Relaxed surfaces of SiO2 (P3221)

Miller indices refer to the conventional cell with roughly a = 5.0 Å, c = 5.5 Å. A slab's termination, or an adsorbate's site, needn't be the most stable one. Unless it was free, the lattice is the bulk crystal's, which may come from another functional.

A (01-11) slab (24 O and 12 Si atoms), relaxed in PBEsol with the first 16 atoms held:
36
Lattice="4.9488 0 0 -2.4744 6.9261 0 0 0 26.4179" pbc="T T F"
Si -1.164 4.057 11.064
O 0.793 1.106 11.294
O 2.775 2.829 11.392
Si 2.328 6.729 11.526
O 0.3 3.702 11.659
O -1.681 5.426 11.757
Si 1.31 2.475 11.987
O 3.856 0.003 12.824
O 1.381 2.255 13.593
Si 1.31 6.709 14.431
O 3.267 3.758 14.661
O 0.3 5.481 14.759
Si 2.328 2.455 14.892
O -2.174 6.354 15.026
O 3.267 1.152 15.124
Si -1.164 5.127 15.354
O 0.408 2.839 7.198
O 0.928 5.366 7.997
O 2.689 1.037 8.064
O 0.26 0.386 8.219
Si 1.204 1.7 8.166
Si 0.351 3.928 8.482
Si 1.246 6.831 8.641
O 1.283 2.858 9.35
O -0.969 4.216 9.42
O 1.293 6.615 10.259
O 1.293 2.568 16.159
O -0.969 4.967 16.998
O 1.283 6.325 17.068
Si 1.246 2.352 17.777
Si 0.351 5.256 17.936
O 2.734 1.872 18.199
Si 3.678 0.557 18.252
O 0.215 1.22 18.354
O 0.928 3.818 18.421
O 0.408 6.344 19.22
